Relaxed point defects in Li3NbO4 (I-43m)

Each is one defect in a periodic cell, named by the atoms that it adds and removes. Nearby atoms may have rearranged, and its site needn't be the most stable one. Unless it was free, the lattice is the bulk crystal's, which may come from another functional.

O in place of one Nb atom (Li48Nb15O65, charge -2, atomic moments summing to 0.9 μB), loosely relaxed in r2SCAN:
128
Lattice="-8.396 -8.396 0 -8.396 0 -8.396 0 -8.396 -8.396" pbc="T T T"
O -15.84 -15.84 -15.869
O -13.658 -13.654 -15.908
O -9.37 -9.368 -15.849
O -11.569 -11.568 -15.671
O -14.107 -14.116 -13.826
Nb -11.486 -11.485 -13.781
O -13.838 -15.52 -13.663
O -15.507 -13.85 -13.665
O -7.37 -9.432 -13.731
O -9.434 -7.366 -13.731
O -9.54 -11.519 -13.624
O -11.521 -9.539 -13.625
O -11.454 -13.529 -13.51
O -13.531 -11.454 -13.511
Li -9.48 -9.478 -13.491
Li -7.427 -7.422 -13.453
Li -7.394 -9.404 -11.692
Li -9.406 -7.389 -11.694
O -11.598 -15.658 -11.586
O -15.661 -11.599 -11.589
O -11.6 -11.599 -11.584
Li -9.353 -11.587 -11.591
O -7.266 -11.545 -11.563
O -5.248 -9.503 -11.602
Li -11.591 -9.348 -11.593
O -11.55 -7.265 -11.563
Li -5.253 -7.332 -11.615
Li -7.335 -5.253 -11.619
O -9.509 -5.247 -11.602
O -9.531 -13.628 -11.51
O -13.631 -9.531 -11.512
Nb -11.469 -13.764 -11.443
O -13.518 -13.518 -11.365
Nb -13.767 -11.47 -11.445
O -9.423 -9.418 -11.438
O -7.366 -7.365 -11.434
Nb -9.581 -9.577 -9.555
O -7.383 -13.733 -9.48
O -11.499 -13.633 -9.503
Li -9.45 -13.49 -9.456
O -13.637 -11.498 -9.505
O -5.235 -11.539 -9.54
Li -13.494 -9.449 -9.458
O -13.737 -7.38 -9.479
Nb -7.201 -7.199 -9.546
O -11.542 -5.234 -9.538
O -9.375 -15.849 -9.373
Li -7.378 -11.726 -9.388
O -9.416 -11.455 -9.401
O -15.853 -9.374 -9.375
O -11.459 -9.411 -9.401
Li -5.081 -9.408 -9.388
O -3.083 -9.434 -9.442
Li -11.734 -7.374 -9.383
O -5.323 -7.367 -9.415
Li -3.296 -7.352 -9.424
O -7.369 -5.321 -9.414
Li -9.411 -5.083 -9.388
Li -7.355 -3.296 -9.426
O -9.437 -3.082 -9.443
Li -11.594 -11.591 -9.318
O -7.429 -9.356 -9.336
O -9.356 -7.425 -9.336
Li -5.159 -5.157 -9.343
Li -3.179 -5.204 -7.536
Li -5.207 -3.176 -7.537
Li -5.246 -11.753 -7.37
Li -9.359 -11.741 -7.371
Li -11.748 -9.351 -7.373
O -5.32 -9.401 -7.355
O -9.346 -9.343 -7.413
O -7.423 -7.423 -7.414
Li -5.072 -7.383 -7.376
O -3.068 -7.363 -7.363
O -9.401 -5.318 -7.355
Li -11.758 -5.245 -7.373
Li -7.384 -5.069 -7.375
O -7.366 -3.067 -7.364
O -9.42 -13.734 -7.337
Li -7.184 -13.567 -7.341
O -11.557 -11.552 -7.271
O -7.337 -11.481 -7.331
O -13.738 -9.418 -7.339
Li -3.296 -9.442 -7.342
O -11.482 -7.332 -7.331
Li -13.582 -7.178 -7.344
O -5.229 -5.226 -7.262
Li -9.444 -3.297 -7.342
Nb -7.189 -9.588 -7.195
Nb -9.589 -7.187 -7.194
Nb -1.186 -7.216 -7.223
Nb -7.219 -1.186 -7.223
Nb -5.382 -5.38 -5.381
Nb -2.997 -2.987 -5.397
O -9.512 -11.58 -5.254
O -11.585 -9.501 -5.254
O -7.355 -9.421 -5.321
O -9.418 -7.352 -5.32
Li -7.266 -11.688 -5.246
Li -5.162 -9.379 -5.161
Li -3.177 -7.572 -5.208
Li -11.7 -7.253 -5.249
O -5.222 -7.258 -5.227
Li -9.378 -5.16 -5.16
O -7.259 -5.22 -5.227
Li -1.074 -5.243 -5.245
O -3.214 -5.147 -5.169
Li -7.572 -3.174 -5.205
O -5.15 -3.216 -5.169
Li -5.249 -1.018 -5.242
Li -9.388 -9.385 -5.099
Li -7.382 -7.381 -5.088
Li -7.346 -9.437 -3.31
Li -9.438 -7.344 -3.312
O -3.233 -3.23 -3.254
Li -5.2 -7.565 -3.181
Li -7.565 -5.195 -3.181
O -5.145 -5.144 -3.236
Li -0.833 -3.212 -3.228
Li -3.211 -0.826 -3.227
O -9.441 -9.437 -3.09
O -7.376 -7.375 -3.093
Nb -2.997 -5.384 -3.016
Nb -5.385 -2.991 -3.019
Nb -7.217 -7.213 -1.216
Nb -1.206 -1.204 -1.211
Li -5.225 -5.221 -0.998
Li -3.213 -3.211 -0.842

O in place of one Nb atom (Li48Nb15O65, charge -4, atomic moments summing to 0.9 μB), loosely relaxed in r2SCAN:
128
Lattice="-8.396 -8.396 0 -8.396 0 -8.396 0 -8.396 -8.396" pbc="T T T"
O -15.895 -15.889 -15.896
O -9.381 -9.403 -15.875
O -13.648 -13.53 -15.786
O -11.503 -11.542 -15.684
Li -13.449 -14.153 -14.037
O -15.051 -13.177 -13.799
Nb -11.433 -11.46 -13.792
O -9.561 -7.435 -13.75
O -7.376 -9.482 -13.746
O -16.111 -14.099 -13.646
O -9.499 -11.533 -13.616
O -11.485 -9.525 -13.636
O -13.581 -15.867 -13.505
O -11.495 -13.525 -13.544
O -13.443 -11.376 -13.529
Li -9.438 -9.462 -13.503
Li -6.992 -7.449 -13.51
Li -9.353 -7.388 -11.781
Li -7.373 -9.416 -11.717
Li -5.185 -7.457 -11.703
Li -7.379 -5.298 -11.719
O -15.675 -11.586 -11.593
O -11.566 -11.596 -11.597
Li -9.355 -11.595 -11.584
O -7.264 -11.572 -11.566
Li -11.587 -9.353 -11.598
O -11.566 -7.299 -11.575
O -11.492 -15.694 -11.526
Nb -11.46 -13.806 -11.492
O -9.521 -13.626 -11.544
O -13.497 -13.526 -11.461
Nb -13.769 -11.494 -11.519
O -5.21 -9.567 -11.528
O -13.631 -9.543 -11.531
O -9.546 -5.267 -11.546
O -9.409 -9.413 -11.445
O -7.356 -7.404 -11.446
O -11.511 -13.631 -9.553
O -13.62 -11.534 -9.57
Nb -9.583 -9.557 -9.564
O -13.73 -7.398 -9.569
Nb -7.166 -7.203 -9.59
O -7.382 -13.747 -9.469
Li -9.455 -13.522 -9.473
O -5.229 -11.568 -9.538
Li -13.503 -9.483 -9.488
O -3.075 -9.475 -9.464
Li -3.254 -7.367 -9.451
O -11.568 -5.266 -9.511
Li -7.339 -3.29 -9.457
O -9.427 -3.102 -9.465
O -9.387 -15.877 -9.407
Li -7.386 -11.744 -9.395
Li -11.586 -11.601 -9.387
O -9.42 -11.441 -9.427
O -15.83 -9.396 -9.397
O -11.457 -9.401 -9.411
O -7.409 -9.354 -9.362
Li -5.063 -9.432 -9.427
O -5.29 -7.378 -9.432
O -7.335 -5.322 -9.446
Li -5.15 -5.169 -9.414
Li -9.388 -5.104 -9.413
Li -11.836 -7.372 -9.271
O -9.307 -7.42 -9.341
Li -3.171 -5.241 -7.602
Li -5.207 -3.196 -7.602
O -9.503 -13.757 -7.414
Li -9.387 -11.77 -7.42
Li -5.231 -11.691 -7.36
O -7.401 -11.431 -7.403
O -13.713 -9.592 -7.416
O -5.295 -9.435 -7.38
Li -3.26 -9.444 -7.374
Li -11.819 -9.273 -7.376
O -9.323 -9.332 -7.432
O -7.373 -7.43 -7.437
Li -5.058 -7.407 -7.418
O -3.08 -7.397 -7.418
O -11.385 -7.35 -7.359
Li -11.78 -5.291 -7.411
O -9.36 -5.305 -7.363
Li -7.365 -5.054 -7.409
Li -9.406 -3.286 -7.375
O -7.377 -3.078 -7.391
Li -7.119 -13.592 -7.322
O -11.545 -11.598 -7.295
O -5.218 -5.242 -7.29
Nb -7.177 -9.575 -7.227
Nb -9.543 -7.177 -7.184
Nb -1.183 -7.237 -7.218
Nb -7.158 -1.18 -7.229
Nb -5.369 -5.404 -5.406
Nb -3.017 -3.026 -5.422
O -9.526 -11.604 -5.259
Li -7.52 -11.504 -5.254
O -11.51 -9.551 -5.258
O -7.361 -9.443 -5.335
Li -11.778 -7.51 -5.295
O -9.365 -7.361 -5.312
Li -1.127 -5.237 -5.259
Li -5.135 -9.38 -5.176
Li -3.175 -7.576 -5.227
O -5.224 -7.29 -5.247
Li -9.354 -5.172 -5.174
O -7.247 -5.237 -5.241
O -3.22 -5.194 -5.174
O -5.141 -3.263 -5.179
Li -7.543 -3.173 -5.224
Li -5.185 -0.853 -5.224
Li -9.413 -9.394 -5.101
Li -7.371 -7.413 -5.062
Li -7.347 -9.439 -3.285
Li -9.416 -7.365 -3.283
O -5.159 -5.19 -3.261
O -3.232 -3.274 -3.257
Li -5.218 -7.577 -3.188
Li -7.552 -5.228 -3.184
Li -0.877 -3.236 -3.197
Li -3.191 -0.865 -3.22
O -9.428 -9.473 -3.098
O -7.384 -7.386 -3.085
Nb -3.026 -5.428 -2.992
Nb -5.377 -3.035 -3.013
Nb -7.183 -7.232 -1.185
Nb -1.191 -1.21 -1.209
Li -5.247 -5.216 -0.82
Li -3.198 -3.228 -0.843

Li in place of one O atom (Li49Nb16O63, charge +3), loosely relaxed in r2SCAN:
128
Lattice="-8.396 -8.396 0 -8.396 0 -8.396 0 -8.396 -8.396" pbc="T T T"
O -15.824 -15.825 -15.8
O -9.37 -9.37 -15.822
O -11.57 -11.57 -15.663
O -13.681 -13.681 -15.631
Nb -13.734 -13.734 -13.756
Nb -11.385 -11.386 -13.776
Li -7.353 -7.353 -13.81
O -9.509 -11.55 -13.653
O -11.55 -9.509 -13.653
O -7.356 -9.409 -13.718
O -9.409 -7.356 -13.719
O -11.63 -13.562 -13.558
O -13.562 -11.63 -13.558
Li -9.392 -9.392 -13.514
O -13.691 -15.628 -13.38
O -15.628 -13.691 -13.381
Li -7.382 -9.639 -11.765
Li -9.639 -7.382 -11.766
O -9.479 -13.589 -11.559
O -13.437 -13.437 -11.584
O -11.574 -11.574 -11.641
Li -9.281 -11.596 -11.605
O -7.281 -11.58 -11.558
O -5.257 -9.608 -11.589
O -13.589 -9.479 -11.559
Li -11.596 -9.281 -11.604
Li -4.777 -7.862 -11.603
O -11.58 -7.281 -11.558
O -9.608 -5.257 -11.589
Li -7.861 -4.777 -11.604
O -11.439 -15.65 -11.545
O -15.65 -11.439 -11.546
O -9.34 -9.34 -11.46
Nb -11.342 -13.754 -11.407
Nb -13.754 -11.342 -11.407
Li -6.254 -6.256 -11.337
O -5.498 -7.393 -9.88
O -7.394 -5.5 -9.881
Nb -9.581 -9.581 -9.598
O -11.526 -13.63 -9.522
O -5.262 -11.591 -9.518
O -13.63 -11.526 -9.522
Li -5.117 -9.444 -9.46
Li -3.171 -7.379 -9.451
O -11.591 -5.261 -9.517
Li -9.444 -5.117 -9.46
Li -7.379 -3.172 -9.452
O -7.367 -13.743 -9.427
Li -9.393 -13.494 -9.399
Li -7.384 -11.782 -9.433
O -9.402 -11.442 -9.42
Li -13.494 -9.392 -9.398
O -11.442 -9.401 -9.42
O -3.086 -9.44 -9.447
O -7.413 -9.29 -9.353
O -13.743 -7.367 -9.427
Li -11.782 -7.384 -9.432
O -9.29 -7.413 -9.353
O -9.44 -3.086 -9.448
O -9.367 -15.839 -9.343
Li -11.575 -11.575 -9.287
O -15.839 -9.367 -9.343
Li -5.129 -5.128 -9.338
Nb -7.254 -7.255 -9.169
Li -5.177 -11.607 -7.518
Li -11.607 -5.177 -7.518
Li -3.184 -5.225 -7.524
Li -5.226 -3.185 -7.524
Li -7.381 -13.549 -7.427
Li -9.433 -11.777 -7.373
Li -11.777 -9.432 -7.372
O -5.366 -9.399 -7.402
Li -3.306 -9.436 -7.402
O -9.285 -9.285 -7.45
Li -13.55 -7.381 -7.427
O -3.085 -7.364 -7.379
O -9.4 -5.366 -7.402
Li -9.436 -3.306 -7.402
O -7.364 -3.086 -7.38
O -9.422 -13.736 -7.347
O -11.557 -11.557 -7.296
O -7.347 -11.539 -7.32
O -13.736 -9.422 -7.346
O -11.539 -7.347 -7.32
O -7.331 -7.331 -7.297
O -5.293 -5.293 -7.336
Nb -7.218 -9.7 -7.156
Li -4.991 -7.447 -7.201
Nb -9.7 -7.219 -7.155
Nb -1.204 -7.22 -7.211
Li -7.447 -4.992 -7.201
Nb -7.22 -1.206 -7.211
Nb -5.385 -5.385 -5.432
Nb -3.031 -3.031 -5.414
O -7.361 -9.449 -5.312
O -9.449 -7.362 -5.312
O -9.54 -11.57 -5.236
O -11.57 -9.54 -5.236
Li -5.196 -9.266 -5.188
Li -3.196 -7.498 -5.209
O -5.227 -7.268 -5.238
Li -9.265 -5.195 -5.188
O -7.268 -5.227 -5.238
O -3.264 -5.17 -5.188
Li -0.948 -5.246 -5.221
O -5.17 -3.264 -5.188
Li -7.498 -3.196 -5.209
Li -5.246 -0.949 -5.22
Li -7.521 -11.594 -5.149
Li -9.43 -9.43 -5.053
Li -11.594 -7.522 -5.149
Li -7.376 -7.376 -5.064
Li -7.408 -9.418 -3.287
Li -9.418 -7.408 -3.287
Li -5.231 -7.496 -3.196
Li -7.497 -5.231 -3.197
O -5.19 -5.19 -3.245
O -3.237 -3.237 -3.235
Li -1.1 -3.091 -3.182
Li -3.091 -1.1 -3.182
O -9.454 -9.454 -3.057
O -7.373 -7.373 -3.078
Nb -3.086 -5.392 -3.005
Nb -5.392 -3.086 -3.006
Nb -7.226 -7.226 -1.207
Nb -1.199 -1.2 -1.165
Li -5.248 -5.248 -0.873
Li -3.198 -3.198 -0.885

Li in place of one O atom (Li49Nb16O63, charge -1), loosely relaxed in r2SCAN:
128
Lattice="-8.396 -8.396 0 -8.396 0 -8.396 0 -8.396 -8.396" pbc="T T T"
O -9.362 -9.366 -15.841
O -13.766 -13.685 -15.651
O -11.521 -11.581 -15.687
Li -15.015 -15.044 -15.047
Nb -11.368 -11.388 -13.8
O -13.762 -15.649 -13.694
O -15.719 -13.674 -13.672
O -13.497 -11.457 -13.718
O -7.366 -9.409 -13.742
O -9.372 -7.365 -13.744
Nb -13.793 -13.567 -13.57
O -11.651 -13.551 -13.553
O -9.482 -11.562 -13.646
O -11.49 -9.506 -13.645
Li -9.398 -9.409 -13.49
Li -7.414 -7.486 -13.231
O -11.622 -11.672 -11.676
Li -9.453 -7.394 -11.654
O -11.52 -15.685 -11.584
O -9.483 -13.643 -11.565
O -15.737 -11.584 -11.587
Nb -13.829 -11.558 -11.56
Li -9.281 -11.592 -11.593
O -7.266 -11.554 -11.557
O -13.652 -9.55 -11.578
O -5.241 -9.524 -11.565
Li -7.381 -9.446 -11.646
Li -11.671 -9.349 -11.572
Li -5.205 -7.444 -11.646
O -11.571 -7.286 -11.56
O -9.566 -5.252 -11.564
Li -7.607 -5.22 -11.568
O -13.498 -13.715 -11.457
O -9.422 -9.439 -11.469
Nb -11.369 -13.799 -11.393
O -7.392 -7.375 -11.424
O -13.651 -11.576 -9.553
Li -13.535 -9.551 -9.553
Nb -9.59 -9.584 -9.586
Nb -7.189 -7.207 -9.557
O -11.49 -13.643 -9.51
O -5.241 -11.561 -9.528
O -11.589 -5.253 -9.524
Li -7.312 -3.299 -9.459
O -9.359 -15.84 -9.367
O -7.366 -13.74 -9.414
Li -9.398 -13.487 -9.413
Li -11.67 -11.571 -9.353
Li -7.381 -11.642 -9.449
O -9.421 -11.466 -9.443
O -15.845 -9.364 -9.367
O -11.471 -9.441 -9.443
O -7.432 -9.362 -9.364
Li -5.081 -9.414 -9.416
O -3.074 -9.442 -9.444
O -13.739 -7.374 -9.392
Li -11.698 -7.411 -9.439
O -9.364 -7.439 -9.362
O -5.317 -7.378 -9.419
Li -3.305 -7.396 -9.418
O -7.383 -5.331 -9.437
Li -5.193 -5.153 -9.364
Li -9.426 -5.091 -9.407
O -9.45 -3.083 -9.449
Li -5.23 -3.208 -7.612
Li -7.41 -13.227 -7.494
Li -11.694 -5.236 -7.45
Li -3.195 -5.22 -7.529
O -9.372 -13.741 -7.369
Li -9.452 -11.654 -7.397
Li -5.204 -11.642 -7.444
O -7.395 -11.421 -7.377
O -13.739 -9.395 -7.375
Li -11.693 -9.441 -7.414
O -9.367 -9.36 -7.441
O -5.317 -9.417 -7.38
Li -3.304 -9.415 -7.399
Li -13.248 -7.441 -7.433
O -11.441 -7.372 -7.375
O -7.428 -7.428 -7.431
Li -5.059 -7.388 -7.391
O -3.072 -7.385 -7.387
O -9.423 -5.33 -7.363
Li -7.38 -5.074 -7.406
Li -9.407 -3.326 -7.406
O -7.381 -3.09 -7.396
O -11.569 -11.559 -7.288
O -5.232 -5.249 -7.286
Nb -7.19 -9.554 -7.21
Nb -9.568 -7.207 -7.21
Nb -1.175 -7.227 -7.231
Nb -7.214 -1.2 -7.235
Nb -5.386 -5.403 -5.405
Nb -3.052 -3.007 -5.403
O -9.564 -11.562 -5.253
O -11.586 -9.521 -5.256
O -7.384 -9.434 -5.334
O -9.422 -7.361 -5.332
O -5.234 -7.285 -5.251
Li -7.608 -11.566 -5.222
Li -5.195 -9.36 -5.156
Li -11.694 -7.452 -5.239
Li -3.193 -7.525 -5.224
Li -9.265 -5.21 -5.211
O -7.267 -5.243 -5.246
O -3.248 -5.173 -5.175
Li -0.905 -5.238 -5.237
O -5.176 -3.25 -5.167
Li -7.487 -3.193 -5.23
Li -5.255 -0.804 -5.23
Li -9.426 -9.405 -5.093
Li -7.38 -7.404 -5.076
Li -7.313 -9.458 -3.3
Li -9.406 -7.405 -3.328
O -5.178 -5.166 -3.253
Li -5.23 -7.61 -3.214
Li -7.484 -5.228 -3.193
O -3.247 -3.243 -3.246
Li -0.929 -3.191 -3.193
Li -3.189 -0.875 -3.202
O -9.45 -9.447 -3.084
O -7.379 -7.393 -3.092
Nb -3.054 -5.401 -3.009
Nb -5.378 -3.011 -3.014
Nb -7.213 -7.232 -1.202
Nb -1.19 -1.203 -1.204
Li -3.191 -3.2 -0.876
Li -5.254 -5.227 -0.804

Li in place of one O atom (Li49Nb16O63, charge -3, atomic moments summing to 3.4 μB), loosely relaxed in r2SCAN:
128
Lattice="-8.396 -8.396 0 -8.396 0 -8.396 0 -8.396 -8.396" pbc="T T T"
O -9.454 -9.459 -15.889
O -11.561 -11.601 -15.674
O -13.73 -13.691 -15.645
Li -15.011 -15.041 -15.037
Nb -11.369 -11.391 -13.802
O -13.727 -15.644 -13.692
O -15.695 -13.678 -13.677
O -7.363 -9.436 -13.706
O -9.424 -7.367 -13.704
Nb -13.762 -13.629 -13.63
O -11.63 -13.552 -13.553
O -9.497 -11.561 -13.631
O -13.523 -11.507 -13.644
O -11.52 -9.518 -13.629
Li -9.383 -9.384 -13.51
Li -7.514 -7.54 -13.26
O -11.636 -11.664 -11.668
Li -7.379 -9.46 -11.709
Li -9.467 -7.39 -11.715
O -11.559 -15.671 -11.6
O -9.496 -13.627 -11.564
O -15.702 -11.605 -11.606
Li -9.241 -11.599 -11.603
O -7.266 -11.549 -11.553
O -13.637 -9.55 -11.558
O -5.243 -9.528 -11.569
Li -11.638 -9.283 -11.59
Li -5.215 -7.481 -11.633
O -11.562 -7.282 -11.554
O -9.555 -5.253 -11.567
Li -7.59 -5.228 -11.594
O -13.522 -13.643 -11.509
Nb -13.815 -11.473 -11.475
O -9.425 -9.437 -11.464
Nb -11.368 -13.799 -11.392
O -7.379 -7.367 -11.431
O -13.636 -11.556 -9.553
Nb -9.582 -9.581 -9.582
Nb -7.19 -7.2 -9.559
O -9.453 -15.888 -9.461
O -11.52 -13.624 -9.52
Li -7.377 -11.704 -9.461
O -5.243 -11.567 -9.531
O -15.888 -9.459 -9.461
Li -13.543 -9.452 -9.455
O -3.113 -9.477 -9.479
Li -11.728 -7.399 -9.461
O -11.582 -5.253 -9.53
O -9.483 -3.119 -9.484
O -7.362 -13.703 -9.439
Li -9.38 -13.502 -9.385
O -9.425 -11.462 -9.439
O -11.462 -9.438 -9.44
O -7.43 -9.357 -9.359
Li -5.072 -9.414 -9.416
O -13.706 -7.37 -9.433
O -9.357 -7.436 -9.357
O -5.315 -7.368 -9.428
O -7.373 -5.323 -9.437
Li -9.425 -5.082 -9.413
Li -7.369 -3.226 -9.363
Li -11.638 -11.586 -9.285
Li -3.222 -7.403 -9.339
Li -5.18 -5.171 -9.307
Li -7.506 -13.26 -7.543
Li -5.215 -11.63 -7.483
Li -13.264 -7.523 -7.53
Li -3.09 -5.344 -7.488
Li -11.667 -5.24 -7.497
Li -5.341 -3.102 -7.529
O -9.423 -13.701 -7.369
Li -9.462 -11.713 -7.389
O -7.379 -11.429 -7.369
Li -11.729 -9.456 -7.4
O -13.707 -9.429 -7.373
O -9.358 -9.355 -7.437
O -5.315 -9.426 -7.371
Li -3.223 -9.336 -7.405
O -11.437 -7.367 -7.371
O -7.435 -7.436 -7.439
Li -4.974 -7.391 -7.394
O -3.051 -7.378 -7.381
O -9.425 -5.323 -7.363
Li -7.382 -4.984 -7.401
Li -9.336 -3.245 -7.416
O -7.377 -3.061 -7.393
O -11.562 -11.55 -7.284
Nb -0.997 -7.277 -7.28
O -5.236 -5.242 -7.285
Nb -7.272 -1.018 -7.281
Nb -7.19 -9.556 -7.202
Nb -9.562 -7.198 -7.2
Nb -5.395 -5.41 -5.411
Nb -3.045 -3.016 -5.406
O -9.554 -11.564 -5.254
O -11.581 -9.526 -5.255
O -7.373 -9.434 -5.326
Li -3.089 -7.486 -5.348
O -9.424 -7.361 -5.325
Li -0.925 -5.295 -5.297
Li -7.458 -3.096 -5.347
Li -5.3 -0.858 -5.29
Li -7.589 -11.591 -5.231
Li -5.18 -9.303 -5.172
Li -11.668 -7.492 -5.241
O -5.236 -7.283 -5.245
Li -9.235 -5.194 -5.195
O -7.268 -5.242 -5.245
O -3.249 -5.165 -5.168
O -5.168 -3.251 -5.165
Li -9.424 -9.41 -5.082
Li -7.382 -7.399 -4.987
O -5.17 -5.164 -3.252
Li -7.369 -9.361 -3.225
Li -9.337 -7.416 -3.243
O -3.246 -3.245 -3.247
Li -0.93 -3.193 -3.196
Li -3.191 -0.884 -3.201
O -9.483 -9.482 -3.12
Li -5.341 -7.525 -3.104
O -7.377 -7.39 -3.063
Li -7.456 -5.344 -3.099
Nb -3.046 -5.404 -3.02
Nb -5.388 -3.018 -3.022
Nb -1.217 -1.224 -1.224
Nb -7.272 -7.278 -1.021
Li -5.3 -5.287 -0.865
Li -3.194 -3.2 -0.887

Li in place of one O atom (Li49Nb16O63, charge +2, atomic moments summing to 0.6 μB), loosely relaxed in r2SCAN:
128
Lattice="-8.396 -8.396 0 -8.396 0 -8.396 0 -8.396 -8.396" pbc="T T T"
O -15.821 -15.822 -15.801
O -9.367 -9.367 -15.821
O -13.68 -13.68 -15.662
O -11.571 -11.571 -15.656
Nb -13.714 -13.714 -13.792
Nb -11.38 -11.38 -13.77
Li -7.367 -7.367 -13.816
O -7.354 -9.413 -13.72
O -9.414 -7.354 -13.72
O -11.641 -13.566 -13.562
O -13.566 -11.641 -13.563
O -9.508 -11.551 -13.649
O -11.551 -9.508 -13.648
Li -9.381 -9.381 -13.479
O -13.699 -15.609 -13.355
O -15.609 -13.699 -13.356
O -11.593 -11.594 -11.651
Li -7.375 -9.554 -11.683
Li -9.554 -7.376 -11.684
Li -6.353 -6.357 -11.705
O -9.493 -13.591 -11.564
O -13.472 -13.471 -11.574
Li -9.285 -11.581 -11.585
O -7.281 -11.57 -11.558
O -5.243 -9.595 -11.571
O -13.591 -9.493 -11.564
Li -11.581 -9.284 -11.585
O -11.57 -7.281 -11.558
O -9.594 -5.243 -11.571
O -11.437 -15.657 -11.547
O -15.657 -11.438 -11.547
O -9.378 -9.378 -11.463
Li -4.782 -7.84 -11.54
Li -7.839 -4.784 -11.539
Nb -11.362 -13.761 -11.395
Nb -13.761 -11.362 -11.395
O -5.376 -7.365 -9.75
O -7.366 -5.375 -9.747
Nb -9.573 -9.573 -9.584
O -11.527 -13.627 -9.518
O -5.252 -11.588 -9.518
O -13.627 -11.526 -9.517
O -11.588 -5.252 -9.518
O -7.368 -13.737 -9.435
Li -9.394 -13.473 -9.4
Li -7.39 -11.735 -9.415
O -9.418 -11.45 -9.424
Li -5.123 -9.462 -9.429
Li -13.473 -9.393 -9.399
O -11.45 -9.417 -9.424
O -3.082 -9.444 -9.44
O -13.737 -7.368 -9.435
Li -11.735 -7.39 -9.415
Li -3.242 -7.385 -9.434
Li -5.166 -5.165 -9.379
Li -9.462 -5.123 -9.428
Li -7.385 -3.243 -9.434
O -9.445 -3.082 -9.44
O -9.362 -15.836 -9.342
Li -11.562 -11.562 -9.283
O -15.837 -9.362 -9.342
O -7.422 -9.353 -9.334
O -9.352 -7.422 -9.334
Nb -7.203 -7.202 -9.32
Li -5.189 -11.577 -7.522
Li -11.577 -5.189 -7.522
Li -3.187 -5.216 -7.524
Li -5.216 -3.187 -7.523
Li -7.401 -13.522 -7.441
Li -9.427 -11.732 -7.375
Li -11.732 -9.427 -7.375
O -5.349 -9.418 -7.383
Li -3.313 -9.428 -7.396
O -9.344 -9.345 -7.421
Li -13.522 -7.401 -7.441
O -7.429 -7.429 -7.366
O -3.083 -7.361 -7.375
O -9.418 -5.349 -7.382
Li -9.428 -3.313 -7.396
O -7.361 -3.083 -7.374
O -9.421 -13.732 -7.344
O -11.565 -11.565 -7.286
O -7.352 -11.524 -7.32
O -13.732 -9.421 -7.343
O -11.524 -7.353 -7.319
Li -5.025 -7.43 -7.26
O -5.286 -5.286 -7.322
Li -7.43 -5.025 -7.261
Nb -7.225 -9.653 -7.189
Nb -9.653 -7.225 -7.188
Nb -1.203 -7.217 -7.215
Nb -7.217 -1.203 -7.215
Nb -5.393 -5.393 -5.429
Nb -3.03 -3.03 -5.408
O -7.365 -9.448 -5.32
O -9.448 -7.365 -5.32
O -9.543 -11.578 -5.229
Li -7.522 -11.578 -5.164
O -11.578 -9.543 -5.229
Li -5.21 -9.272 -5.206
Li -11.578 -7.522 -5.164
Li -3.19 -7.501 -5.201
O -5.235 -7.273 -5.244
Li -9.272 -5.21 -5.206
O -7.273 -5.235 -5.244
O -3.263 -5.173 -5.178
Li -0.93 -5.248 -5.205
O -5.173 -3.263 -5.178
Li -7.501 -3.19 -5.201
Li -5.248 -0.931 -5.205
Li -9.422 -9.423 -5.096
Li -7.391 -7.391 -5.08
Li -7.408 -9.42 -3.309
Li -9.419 -7.408 -3.308
Li -5.226 -7.51 -3.195
Li -7.51 -5.226 -3.195
O -5.184 -5.185 -3.243
O -3.237 -3.237 -3.236
Li -1.086 -3.089 -3.188
Li -3.089 -1.087 -3.188
O -9.453 -9.454 -3.057
O -7.372 -7.372 -3.076
Nb -3.075 -5.398 -3.005
Nb -5.398 -3.076 -3.005
Nb -7.226 -7.226 -1.201
Nb -1.195 -1.195 -1.166
Li -5.241 -5.241 -0.884
Li -3.196 -3.196 -0.884
